Relaxed surfaces of Cu3S8 (R-3)

Miller indices refer to the conventional cell with roughly a = 8.1 Å, c = 9.7 Å. A slab's termination, or an adsorbate's site, needn't be the most stable one. Unless it was free, the lattice is the bulk crystal's, which may come from another functional.

A (11-20) slab (18 Cu and 48 S atoms), relaxed in r2SCAN+rVV10:
66
Lattice="5.7224 0 0 -0.2631 16.09 0 0 0 26.3486" pbc="T T F"
S 4.923 3.401 7.24
S 0.546 4.925 7.272
S 4.558 14.035 7.425
S 4.59 9.266 7.602
Cu 2.753 4.185 7.765
S 1.728 10.947 7.865
S 2.727 14.704 7.851
S 3.47 6.276 8.08
S 1.997 2.146 8.201
S 3.083 9.803 8.761
S 3.463 1.044 9.056
Cu 5.531 2.181 9.168
Cu -0.036 6.067 9.185
Cu 0.044 10.341 9.231
S 2.046 7.107 9.257
Cu -0.16 13.922 9.381
S 2.069 14.066 9.644
S 5.117 4.123 10.362
S 4.911 12.049 10.469
S 0.529 0.87 10.975
S 4.976 7.347 10.976
S 4.836 15.294 11.05
S 0.478 8.976 11.084
Cu 2.563 16.086 11.133
Cu 2.722 8.052 11.31
S 0.516 4.094 12.026
S 0.391 12.088 12.092
S 3.401 2.003 12.308
S 3.317 10.037 12.428
Cu 5.669 2.034 13.113
S 3.387 5.249 13.149
S 2.027 14.881 13.109
Cu -0.099 6.034 13.174
S 2.138 6.819 13.2
Cu -0.144 10.033 13.236
S 3.235 13.277 13.24
Cu -0.23 14.079 13.174
S 2.208 2.03 13.921
S 2.124 10.065 14.041
S 5.009 7.974 14.323
S 4.871 16.069 14.257
Cu 2.803 4.015 15.039
Cu 2.699 12.071 15.215
S 5.047 3.092 15.265
S 0.426 12.864 15.299
S 0.549 4.721 15.372
S 4.996 11.197 15.373
S 0.614 0.019 15.88
S 0.408 7.944 15.987
S 3.193 14.091 16.705
Cu 5.422 14.236 16.967
Cu 5.481 1.727 17.118
S 3.48 4.96 17.092
Cu 5.561 6 17.164
Cu -0.006 9.887 17.181
S 2.062 11.024 17.293
S 2.442 2.265 17.588
S 3.529 9.922 18.147
S 2.055 5.791 18.268
S 3.797 1.12 18.484
S 2.535 13.453 18.498
Cu 2.773 7.883 18.584
S 0.936 2.801 18.747
S 0.704 14.123 18.923
S 4.979 7.142 19.076
S 0.602 8.666 19.109

A (10-11) slab (6 Cu and 16 S atoms), relaxed in r2SCAN+rVV10 with the first 11 atoms held:
22
Lattice="5.7224 0 0 -0.0658 5.722 0 0 0 23.8937" pbc="T T F"
S 5.017 3.333 9.938
S 3.344 0.481 9.955
Cu 5.558 5.622 10.52
S 0.442 2.189 11.102
S 2.115 5.042 11.085
S 3.275 2.153 12.807
S 4.949 5.006 12.792
Cu 5.558 2.728 13.381
Cu 2.664 5.589 13.381
S 0.444 0.45 13.971
S 2.118 3.303 13.955
S 3.371 2.046 6.898
S 1.946 3.475 7.139
S 4.878 4.996 7.062
Cu 5.486 2.78 7.733
Cu 2.706 5.595 7.77
S 0.452 0.494 8.117
S 4.941 3.173 15.732
S 3.232 0.303 15.759
Cu 5.5 5.463 16.121
S 1.931 4.841 16.778
S 0.28 1.941 16.877

A (01-12) slab (18 Cu and 48 S atoms), relaxed in r2SCAN+rVV10:
66
Lattice="9.9494 0 0 3.3669 9.3624 0 0 0 26.231" pbc="T T F"
S 0.671 0.128 7.086
S 4.079 7.517 7.062
S 4.256 3.439 7.16
S 4.071 1.461 7.523
S 6.898 4.609 8.029
S 7.417 0.834 8.165
Cu 8.233 2.889 8.173
S 10.426 3.046 8.228
S 2.676 6.712 8.244
S 6.909 7.694 8.299
S 5.569 1.225 9.003
Cu 1.315 1.025 9.091
Cu 5.091 3.9 9.233
Cu 8.171 5.994 9.298
Cu 11.547 8.359 9.303
S 9.951 4.371 9.735
S 6.19 8.752 9.823
S 3.091 3.279 10.205
S 9.565 7.587 10.236
Cu 4.813 0.076 11.079
S 10.174 1.188 11.112
S 6.214 3.944 11.195
Cu 11.652 4.831 11.239
S 12.85 8.653 11.151
S 6.862 5.845 11.316
S 3.624 2.122 11.795
S 10.325 6.668 11.886
S 6.798 0.825 12.247
S 3.586 5.633 12.345
Cu 1.558 1.382 13.014
S 8.842 3.751 13.042
Cu 4.861 3.699 13.116
S 5.545 8.396 13.103
S 7.544 8.364 13.128
Cu 11.519 8.38 13.116
S 10.83 3.648 13.189
Cu 8.165 6.016 13.217
S 6.137 1.765 13.886
S 2.925 6.573 13.984
S 9.346 0.73 14.345
S 6.099 5.276 14.436
S 2.86 1.553 14.915
Cu 8.02 2.568 14.992
S 3.508 3.454 15.036
S 9.498 6.211 15.119
S 10.189 8.108 15.08
Cu 4.909 7.322 15.152
S 6.632 4.12 16.026
S 3.525 9.174 15.995
S 6.9 8.008 16.408
S 9.721 3.028 16.496
Cu 1.551 1.404 16.933
Cu 11.492 8.402 16.928
Cu 4.631 3.498 16.998
Cu 8.408 6.373 17.14
S 4.153 6.173 17.228
S 6.18 9.066 17.932
S 7.047 0.686 17.987
S 9.246 4.353 18.003
Cu 11.439 4.509 18.058
S 12.255 6.564 18.066
S 2.825 2.789 18.202
S 5.651 5.937 18.709
S 5.467 3.96 19.071
S 9.052 7.271 19.145
S 9.01 9.244 19.169

A (2-1-13) slab (15 Cu and 40 S atoms), relaxed in r2SCAN+rVV10 with the first 29 atoms held:
55
Lattice="5.7224 0 0 -0.0658 12.8542 0 0 0 29.166" pbc="T T F"
S 3.279 1.986 11.413
Cu 5.558 1.214 11.661
Cu 2.664 7.641 11.661
S 2.115 0.443 11.908
S 3.209 9.944 12.164
S 0.379 7.901 12.448
S 4.951 4.547 12.668
Cu 5.492 10.203 12.934
S 0.377 3.005 13.2
S 4.883 12.506 13.42
S 2.053 10.463 13.704
S 3.213 7.11 13.96
Cu 5.492 6.338 14.207
Cu 2.598 12.765 14.207
S 2.049 5.567 14.455
S 3.209 2.214 14.711
S 0.379 0.171 14.995
S 4.885 9.671 15.215
Cu 5.492 2.473 15.481
S 0.311 8.129 15.747
S 4.883 4.776 15.967
S 2.053 2.733 16.251
S 3.147 12.234 16.507
Cu 2.598 5.035 16.754
Cu 5.426 11.462 16.754
S 1.984 10.691 17.002
S 3.144 7.338 17.258
S 0.313 5.294 17.542
S 4.885 1.941 17.762
S 3.314 12.355 7.756
S 1.973 0.929 7.895
Cu 5.488 0.395 8.285
S 4.896 2.59 8.29
Cu 2.69 2.703 9.24
S 3.327 4.962 9.342
S 0.398 3.077 9.841
S 1.885 6.176 10.085
S 4.989 12.256 10.244
Cu 5.469 5.205 10.482
S 0.445 10.739 10.693
S 4.859 7.391 10.91
Cu 5.405 7.568 18.013
S 0.305 0.408 18.273
S 4.828 9.992 18.533
S 1.941 7.768 18.804
S 3.095 4.373 19.074
Cu 5.443 3.727 19.171
Cu 2.536 10.023 19.189
S 1.868 2.877 19.531
S 0.346 10.574 20.039
S 4.743 6.825 20.286
S 0.149 5.276 20.823
Cu 5.394 8.763 21.235
S 3.173 9.616 21.433
S 1.785 8.302 22.065

A (2-1-13) slab (21 Cu and 56 S atoms), relaxed in r2SCAN+rVV10 with the first 29 atoms held:
77
Lattice="5.7224 0 0 -0.0658 12.8542 0 0 0 34.2599" pbc="T T F"
S 3.213 7.11 13.96
Cu 5.492 6.338 14.207
Cu 2.598 12.765 14.207
S 2.049 5.567 14.455
S 3.209 2.214 14.711
S 0.379 0.171 14.995
S 4.885 9.671 15.215
Cu 5.492 2.473 15.481
S 0.311 8.129 15.747
S 4.883 4.776 15.967
S 2.053 2.733 16.251
S 3.147 12.234 16.507
Cu 2.598 5.035 16.754
Cu 5.426 11.462 16.754
S 1.984 10.691 17.002
S 3.144 7.338 17.258
S 0.313 5.294 17.542
S 4.885 1.941 17.762
Cu 5.426 7.597 18.028
S 0.311 0.399 18.294
S 4.818 9.9 18.514
S 1.987 7.857 18.798
S 3.147 4.503 19.054
Cu 5.426 3.732 19.301
Cu 2.532 10.159 19.301
S 1.984 2.96 19.549
S 3.078 12.461 19.805
S 0.247 10.418 20.089
S 4.82 7.065 20.309
S 3.339 12.375 7.849
S 2.002 0.959 7.927
Cu 5.513 0.451 8.32
S 4.922 2.642 8.284
Cu 2.719 2.756 9.24
S 3.327 5.01 9.345
S 0.423 3.136 9.836
S 1.891 6.19 10.15
S 4.997 12.327 10.28
Cu 5.457 5.23 10.49
S 0.443 10.791 10.674
S 4.829 7.399 10.895
S 3.337 2.041 11.401
Cu 5.606 1.324 11.722
S 2.11 0.515 11.847
Cu 2.661 7.657 11.757
S 3.196 9.951 12.097
S 0.345 7.91 12.412
S 4.942 4.587 12.719
Cu 5.503 10.207 12.911
S 0.399 3.053 13.247
S 4.871 12.511 13.439
S 2.048 10.486 13.656
Cu 5.365 12.735 20.552
S 0.243 5.528 20.871
S 4.821 2.175 21.002
S 2.002 0.121 21.359
S 3.066 9.639 21.62
Cu 2.554 2.39 21.823
Cu 5.341 8.881 21.841
S 1.924 8.072 22.119
S 3.081 4.649 22.393
S 0.27 2.723 22.548
S 4.8 12.183 22.848
Cu 5.337 4.963 23.113
S 0.208 10.645 23.357
S 4.761 7.386 23.621
S 1.875 5.127 23.919
S 3.066 1.756 24.137
Cu 5.429 1.137 24.221
Cu 2.477 7.396 24.287
S 1.839 0.269 24.606
S 0.283 7.959 25.126
S 4.69 4.209 25.37
S 0.135 2.676 25.867
Cu 5.329 6.149 26.328
S 3.111 6.995 26.523
S 1.719 5.693 27.173

A (10-10) slab (30 Cu and 80 S atoms), relaxed in r2SCAN+rVV10 with the first 38 atoms held:
110
Lattice="9.7969 0 0 0 16.2782 0 0 0 25.8877" pbc="T T F"
S 6.194 6.11 10.83
S 6.194 14.249 10.83
S 9.46 7.323 11.059
S 9.46 15.462 11.059
S 6.868 1.225 11.295
S 6.868 9.364 11.295
Cu 1.633 2.035 11.769
Cu 1.633 6.104 11.769
Cu 1.633 10.174 11.769
Cu 1.633 14.243 11.769
S 6.194 2.845 12.243
S 6.194 10.984 12.243
S 3.603 4.885 12.479
S 3.603 13.024 12.479
S 6.868 6.099 12.708
S 6.868 14.238 12.708
S 2.256 0 12.944
S 4.275 0 12.944
Cu 8.164 4.07 12.944
S 2.256 8.139 12.944
S 4.275 8.139 12.944
Cu 8.164 12.209 12.944
S 9.46 2.04 13.18
S 9.46 10.179 13.18
S 2.928 3.254 13.408
S 2.928 11.393 13.408
S 0.337 5.294 13.645
S 0.337 13.433 13.645
Cu 4.898 2.035 14.119
Cu 4.898 6.104 14.119
Cu 4.898 10.174 14.119
Cu 4.898 14.243 14.119
S 9.46 6.914 14.593
S 9.46 15.054 14.593
S 6.868 0.816 14.829
S 6.868 8.955 14.829
S 0.337 2.029 15.057
S 0.337 10.168 15.057
S 0.374 3.846 7.013
S 0.374 11.985 7.013
S 9.223 5.547 7.29
S 9.223 13.686 7.29
S 7.163 2.995 7.703
S 7.044 4.993 7.668
S 7.163 11.134 7.703
S 7.044 13.132 7.668
Cu 5.159 2.201 8.04
Cu 5.159 10.34 8.04
S 5.652 0 8.275
S 5.652 8.139 8.275
S 7.661 8.11 8.339
S 7.661 16.249 8.339
S 3.007 2.067 8.413
S 3.007 10.206 8.413
Cu 1.936 4.07 8.56
Cu 1.936 12.209 8.56
S 3.655 5.411 8.833
S 3.655 13.55 8.833
Cu 8.243 1.96 9.523
Cu 8.243 10.099 9.523
Cu 8.162 6.109 9.555
Cu 8.162 14.248 9.555
S 2.95 6.936 9.899
S 2.95 15.075 9.899
S 0.386 0.819 10.112
S 0.386 8.958 10.112
S 3.6 2.006 10.38
S 3.6 10.145 10.38
S 8.777 4.029 10.54
S 8.777 12.168 10.54
S 1.005 4.096 10.621
Cu 4.91 8.131 10.591
S 1.005 12.236 10.621
Cu 4.91 16.27 10.591
S 5.495 4.066 15.266
Cu 1.605 8.13 15.307
S 5.495 12.205 15.266
Cu 1.605 16.269 15.307
S 7.52 4.072 15.366
S 7.52 12.211 15.366
S 2.869 6.103 15.569
S 2.869 14.242 15.569
S 6.09 7.349 15.769
S 6.09 15.488 15.769
S 3.66 1.086 15.9
S 3.66 9.225 15.9
Cu 8.135 2.033 16.333
Cu 8.135 10.172 16.333
Cu 8.05 6.197 16.371
Cu 8.05 14.336 16.371
Cu 4.607 4.142 17.354
Cu 4.607 12.281 17.354
S 8.67 0.105 17.55
S 3.498 6.056 17.45
S 8.67 8.244 17.55
S 3.498 14.195 17.45
S 0.884 0.115 17.606
S 3.473 2.237 17.573
S 0.884 8.254 17.606
S 3.473 10.377 17.573
Cu 1.313 2.357 17.802
Cu 1.313 10.496 17.802
S 9.396 5.052 18.087
S 9.396 13.191 18.087
S 9.085 3.09 18.245
S 9.085 11.229 18.245
S 7.213 5.741 18.653
S 7.213 13.88 18.653
S 6.216 4.088 18.955
S 6.216 12.227 18.955

A (11-23) slab (15 Cu and 40 S atoms), relaxed in r2SCAN+rVV10 with the first 29 atoms held:
55
Lattice="5.7224 0 0 0.0658 12.8542 0 0 0 29.1814" pbc="T T F"
S 0.444 4.953 11.937
S 2.184 11.391 11.924
S 2.115 1.883 12.164
S 0.442 8.3 12.179
Cu 5.558 2.651 12.424
S 3.279 3.418 12.683
S 5.017 9.856 12.668
S 4.949 0.348 12.91
S 3.275 6.765 12.924
Cu 2.664 0.089 13.697
Cu 5.558 6.516 13.697
S 2.118 6.267 14.47
S 0.444 12.684 14.484
S 0.377 3.176 14.726
S 2.115 9.614 14.711
Cu 5.558 10.381 14.97
S 4.951 4.732 15.215
S 3.279 11.149 15.23
S 3.209 1.641 15.47
S 4.949 8.078 15.457
Cu 5.492 1.392 16.244
Cu 2.664 7.819 16.244
S 2.053 1.143 17.017
S 0.379 7.56 17.031
S 2.049 4.49 17.258
S 0.377 10.906 17.273
Cu 5.492 5.257 17.517
S 3.213 6.025 17.777
S 4.951 12.463 17.762
S 2.119 11.829 7.168
S 3.455 0.397 7.44
S 4.969 10.196 7.706
Cu 5.633 12.362 7.826
Cu 2.763 10.142 8.679
S 0.494 9.725 9.253
S 2.061 6.672 9.51
S 0.464 0.564 9.716
S 3.373 8.207 9.749
Cu 5.626 7.579 9.985
S 4.952 2.041 10.194
S 4.961 5.391 10.361
S 3.393 11.769 10.373
Cu 5.651 11.589 11.173
Cu 2.733 5.252 11.259
S 4.935 2.881 18.034
S 3.165 9.421 18.053
Cu 2.627 2.734 18.695
Cu 5.462 9.127 18.676
S 0.453 2.322 19.551
S 1.936 9.019 19.56
S 0.267 6.073 19.792
S 4.782 7.58 20.256
S 3.337 3.411 20.846
Cu 5.528 4.116 20.777
S 1.942 4.566 21.699

A (3-1-24) slab (18 Cu and 48 S atoms), relaxed in r2SCAN+rVV10 with the first 32 atoms held:
66
Lattice="5.7224 0 0 -0.1315 18.1577 0 0 0 27.8408" pbc="T T F"
Cu 5.558 2.631 11.402
Cu 5.492 11.71 11.402
S 4.883 14.058 11.561
S 2.115 1.902 11.755
S 4.951 6.073 11.932
S 2.053 12.075 12.128
Cu 2.598 14.425 12.304
S 3.144 16.776 12.479
S 0.377 4.621 12.676
S 3.213 8.791 12.852
S 0.313 14.793 13.047
Cu 5.492 8.062 13.205
Cu 5.426 17.141 13.205
S 4.949 1.331 13.364
S 2.049 7.333 13.559
S 4.885 11.503 13.735
S 1.987 17.506 13.931
Cu 2.664 1.698 14.107
S 3.209 4.049 14.282
S 0.311 10.051 14.479
S 3.147 14.222 14.655
S 0.379 2.066 14.85
Cu 5.492 4.414 15.008
Cu 5.426 13.492 15.008
S 4.883 6.762 15.167
S 1.984 12.763 15.362
S 4.82 16.934 15.538
S 2.053 4.779 15.734
Cu 2.598 7.129 15.91
S 3.144 9.479 16.085
S 0.245 15.482 16.282
S 3.213 1.494 16.458
S 1.978 1.817 7.729
S 3.388 0.388 7.806
S 4.909 3.52 7.858
Cu 5.493 1.353 8.208
S 3.321 6.015 8.61
Cu 2.698 3.763 8.807
S 1.897 7.316 9.232
S 0.408 4.228 9.326
Cu 5.465 6.425 9.678
S 4.829 8.656 9.719
S 5.039 0.628 10.272
Cu 2.683 9.041 10.575
S 3.238 11.355 10.628
S 0.37 17.339 10.914
S 3.323 3.341 11.037
S 0.354 9.463 11.104
S 0.347 7.531 16.593
Cu 5.525 0.814 16.693
Cu 5.408 9.822 16.788
S 4.826 12.291 16.956
S 1.986 0.075 17.142
S 4.882 4.127 17.375
S 1.942 10.131 17.548
Cu 2.532 12.413 17.613
S 0.192 2.604 18.144
S 3.129 6.78 18.288
Cu 5.494 6.127 18.435
S 0.341 13.08 18.371
S 1.908 5.324 18.872
S 4.766 9.369 19.134
S 0.219 7.917 19.824
Cu 5.398 11.431 19.792
S 3.179 12.297 19.878
S 1.785 11.098 20.699

A (0001) slab (12 Cu and 32 S atoms), relaxed in r2SCAN+rVV10:
44
Lattice="8.1391 0 0 4.0695 7.0486 0 0 0 26.5282" pbc="T T F"
S 9.645 3.486 6.543
S 6.336 4.001 6.543
S 8.436 6.61 6.543
S 8.139 4.699 7.19
Cu 3.976 0.091 8.665
Cu 6.072 3.397 8.665
Cu 2.161 3.56 8.665
S 4.07 2.35 8.99
S 7.353 1.831 9.662
S 11.016 5.452 9.662
S 6.048 6.814 9.662
S 8.971 2.772 10.378
S 6.055 4.942 10.378
S 9.392 6.383 10.378
S 4.07 2.35 11.048
Cu 2.044 1.171 11.653
Cu 6.103 1.185 11.653
Cu 4.061 4.693 11.653
S 0 0 12.262
S 6.92 3.054 12.908
S 10.173 4.466 12.908
S 7.324 6.577 12.908
S 4.884 0.472 13.62
S 2.036 2.583 13.62
S 5.289 3.994 13.62
S 0 0 14.266
Cu 8.147 2.356 14.875
Cu 6.105 5.864 14.875
Cu 10.164 5.878 14.875
S 8.139 4.699 15.48
S 2.817 0.666 16.15
S 6.154 2.106 16.15
S 3.238 4.276 16.15
S 6.16 0.235 16.866
S 1.193 1.596 16.866
S 4.856 5.218 16.866
S 8.139 4.699 17.538
Cu 10.048 3.489 17.863
Cu 6.136 3.651 17.863
Cu 8.233 6.958 17.863
S 4.07 2.35 19.338
S 3.772 0.439 19.986
S 5.873 3.048 19.986
S 2.563 3.562 19.986

A (3-2-15) slab (21 Cu and 56 S atoms), relaxed in r2SCAN+rVV10 with the first 42 atoms held:
77
Lattice="5.7224 0 0 -0.0658 20.7415 0 0 0 28.5038" pbc="T T F"
S 4.951 11.123 11.642
S 3.279 0.75 11.661
S 2.118 4.109 11.819
S 4.949 6.172 11.788
S 0.379 14.478 11.836
S 3.209 16.54 11.805
Cu 5.492 20.696 11.812
S 0.377 9.527 11.982
S 2.049 19.9 11.963
Cu 2.664 6.333 12.601
Cu 5.492 16.703 12.601
S 4.951 3.138 13.221
S 3.213 13.507 13.24
S 0.379 6.493 13.415
S 3.209 8.556 13.384
Cu 5.492 12.711 13.391
S 2.053 16.866 13.398
S 4.883 18.929 13.367
S 2.049 11.915 13.542
S 0.377 1.542 13.56
Cu 5.492 8.719 14.18
Cu 2.598 19.09 14.18
S 3.213 5.523 14.818
S 4.885 15.895 14.799
S 4.883 10.944 14.945
S 3.209 0.571 14.962
Cu 5.492 4.726 14.969
S 2.053 8.882 14.976
S 0.313 19.25 14.993
S 2.049 3.93 15.12
S 0.311 14.299 15.139
Cu 5.492 0.734 15.758
Cu 2.598 11.105 15.758
S 4.885 7.911 16.378
S 3.147 18.279 16.397
S 4.883 2.96 16.524
S 3.144 13.328 16.541
Cu 5.426 17.483 16.548
S 2.053 0.897 16.554
S 0.313 11.266 16.571
S 0.311 6.315 16.717
S 1.984 16.687 16.698
S 3.292 19.382 7.754
S 1.965 0.069 7.98
Cu 5.417 20.254 8.332
S 4.86 1.684 8.552
S 3.38 11.421 9.076
Cu 2.705 1.682 9.531
S 1.971 12.797 9.467
Cu 5.496 12.202 9.758
S 0.393 1.988 10.135
S 3.292 3.863 10.193
S 4.859 14.326 10.226
S 4.996 19.065 10.177
S 0.459 17.515 10.448
Cu 5.503 3.981 11.144
Cu 2.67 14.321 11.117
Cu 2.596 3.054 17.221
Cu 5.406 13.463 17.321
S 4.8 20.558 17.922
Cu 5.445 9.508 17.994
S 3.094 10.172 17.975
S 0.393 3.475 18.067
S 1.941 13.561 18.128
S 4.824 15.798 18.136
S 1.874 8.627 18.235
S 0.308 19.042 18.218
Cu 2.537 15.75 18.787
Cu 5.435 1.614 19.169
S 3.226 2.424 19.418
S 4.744 12.442 19.485
S 0.343 16.197 19.701
S 0.144 10.833 19.827
S 1.834 1.063 19.944
Cu 5.399 14.247 20.659
S 3.175 15.068 20.962
S 1.789 13.687 21.428

A (20-25) slab (21 Cu and 56 S atoms), relaxed in r2SCAN+rVV10 with the first 30 atoms held:
77
Lattice="8.1391 0 0 4.0695 13.4413 0 0 0 27.1712" pbc="T T F"
S 10.179 9.105 11.539
S 0.816 1.642 11.898
S 5.294 8.371 11.902
Cu 8.139 6.301 12.233
S 4.07 11.691 12.208
Cu 6.104 13.021 12.233
Cu 10.174 13.021 12.233
S 4.07 0.91 12.259
S 2.845 4.23 12.565
S 7.323 10.959 12.569
S 6.099 3.496 12.928
S 6.11 5.465 13.251
S 9.364 4.731 13.615
S 8.955 11.443 13.61
Cu 4.07 2.66 13.946
S 8.139 8.051 13.92
Cu 6.104 9.381 13.946
Cu 10.174 9.381 13.946
S 4.07 10.711 13.972
S 6.914 0.59 14.277
S 3.254 7.318 14.282
S 6.099 13.297 14.641
S 2.04 1.824 14.964
S 5.294 1.091 15.327
S 4.885 7.803 15.323
S 4.07 4.411 15.633
Cu 2.035 5.741 15.658
Cu 6.104 5.741 15.658
S 8.139 7.07 15.684
Cu 4.07 12.461 15.658
S 7.154 8.126 7.117
S 9.212 8.191 7.246
S 4.083 9.395 7.162
S 8.163 11.592 7.276
S 2.958 1.329 7.512
Cu 6.412 10.196 7.585
Cu 9.97 10.26 7.647
S 1.446 2.073 8.515
S 8.115 5.58 8.747
S 4.085 8.066 8.705
Cu 10.151 6.771 8.852
Cu 6.183 6.874 8.854
Cu 8.035 13.27 8.894
S 3.198 4.742 8.978
S 10.995 11.508 9.173
S 6.012 10.686 9.724
S 4.972 5.133 9.893
S 5.932 12.668 9.925
S 9.367 12.03 10.27
S 4.183 1.779 10.415
Cu 2.112 3.186 10.485
S 8.096 4.541 10.478
Cu 6.097 3.199 10.606
Cu 4.023 9.877 10.583
S 7.34 1.196 10.806
S 6.952 7.91 10.884
S 10.153 7.119 11.217
S 7.33 3.738 16.084
S 6.887 10.418 16.056
S 10.098 9.715 16.37
S 10.172 11.665 16.666
S 8.985 4.267 17.108
S 5.309 11.009 17.089
Cu 1.897 2.143 17.255
Cu 6.238 2.069 17.262
S 4.211 3.33 17.321
Cu 8.071 8.762 17.281
S 8.15 0.749 17.431
S 2.739 6.844 17.725
S 6.059 6.109 18.11
S 6.126 8.092 18.36
Cu 4.036 5.185 18.632
S 9.272 7.406 18.747
S 3.399 0.579 18.895
S 5.278 1.06 19.134
S 2.05 2.327 19.623
S 3.148 3.817 20.273

A (10-14) slab (15 Cu and 40 S atoms), relaxed in r2SCAN+rVV10 with the first 22 atoms held:
55
Lattice="8.1391 0 0 0 9.9494 0 0 0 25.9784" pbc="T T F"
Cu 0 8.417 11.014
S 0.816 3.771 11.485
S 2.845 6.434 11.697
S 4.07 3.111 11.968
Cu 2.035 1.797 12.171
Cu 6.104 1.797 12.171
S 6.099 5.774 12.182
S 6.11 7.769 12.161
S 0 0.483 12.375
S 1.225 7.109 12.645
S 3.254 9.773 12.857
Cu 4.07 5.126 13.328
S 4.885 0.479 13.799
S 6.914 3.143 14.011
S 0 9.769 14.281
S 2.029 2.483 14.495
S 2.04 4.478 14.474
Cu 2.035 8.455 14.485
Cu 6.104 8.455 14.485
S 4.07 7.141 14.688
S 5.294 3.818 14.959
S 7.323 6.481 15.171
S 2.97 2.671 7.078
S 5.345 2.566 7.181
S 5.949 4.387 7.52
S 2.396 4.483 7.535
S 0.275 7.11 7.59
S 4.376 7.417 7.557
Cu 2.293 7.986 8.048
Cu 6.492 8.181 8.175
Cu 4.041 1.77 8.975
S 7.086 9.898 9.382
S 0.229 6.274 9.487
S 5.031 7.005 9.478
Cu 6.165 5.005 9.842
S 2.05 1.116 9.876
Cu 2.088 4.988 9.876
S 2.048 9.052 9.986
S 4.026 3.835 10.096
S 5.357 0.489 10.298
S 7.318 3.101 10.53
Cu 0.13 1.841 15.548
S 0.817 7.154 16.185
S 2.897 9.915 16.201
Cu 2.022 5.284 16.62
Cu 5.948 5.243 16.734
S 4.135 6.616 16.675
S 6.525 1.45 17.02
Cu 4.546 8.801 17.092
S 1.598 1.037 17.247
S 7.845 4.268 17.553
S 6.567 9.447 17.562
S 2.834 3.974 18.209
S 4.779 4.114 18.411
S 7.362 2.646 18.621
